Relaxed point defects in Li2AgAs (Cmcm)

Each is one defect in a periodic cell, named by the atoms that it adds and removes. Nearby atoms may have rearranged, and its site needn't be the most stable one. Unless it was free, the lattice is the bulk crystal's, which may come from another functional.

One Ag vacancy (Ag15As16Li32), relaxed in r2SCAN+rVV10:
63
Lattice="0 0 -10.7422 -7.6087 -6.8308 -5.3711 0 13.6617 21.4844" pbc="T T T"
Li -6.235 -4.495 -12.199
Li -6.241 -2.404 -9.389
As -3.808 -1.273 -9.409
Ag -3.804 -3.415 -8.057
Li -2.407 -1.005 -6.767
Li -6.251 -4.45 -6.664
Li -5.181 -1.03 -6.709
Ag -3.792 -3.403 -5.372
Ag 0 0 -5.371
Li -6.248 -2.423 -4.017
As -3.818 -1.267 -4.024
Li -5.181 1.03 -4.033
Li -2.407 1.005 -3.975
As 0 2.097 -3.944
Ag -3.804 -3.415 -2.686
Ag 0 0.02 -2.486
Li -6.241 2.404 -1.353
As 0 4.707 -1.383
Li -5.173 -1.042 -1.347
As -3.808 1.273 -1.333
Li -1.358 2.381 -1.293
Li -2.374 -1.006 -1.221
Ag -3.817 3.428 -0.001
Li -2.374 1.006 1.221
As 0 2.115 1.218
Li -5.173 1.042 1.347
As -3.791 5.564 1.347
Li -1.361 4.408 1.354
Li -6.235 4.495 1.457
Ag -3.804 3.415 2.686
Ag 0 6.794 2.692
Li -1.373 2.336 3.914
As -3.818 1.267 4.024
Li -6.248 2.423 4.017
As 0 4.651 4.038
Li -2.436 5.789 4.025
Li -5.235 5.825 4.15
Ag -3.792 3.403 5.372
Ag 0 6.831 5.371
Li -5.235 7.837 6.592
Li -6.251 4.45 6.664
Li -1.367 4.427 6.724
As -3.801 5.558 6.704
Li -2.436 7.873 6.718
As 0 9.011 6.705
Ag 0 6.868 8.05
Ag -3.804 3.415 8.057
Li -5.202 5.826 9.346
Li -2.428 5.801 9.404
As -3.791 8.098 9.395
Li -1.361 9.253 9.389
As 0 11.547 9.524
Ag 0 6.831 10.742
Ag -3.817 10.233 10.743
Li -1.358 11.281 12.035
Li -5.202 7.836 12.138
Li -2.428 7.86 12.08
As 0 8.954 12.126
Ag 0 13.642 13.228
As 0 11.565 14.686
As -3.801 8.103 14.78
Li -1.367 9.235 14.76
Li -1.373 11.325 17.57
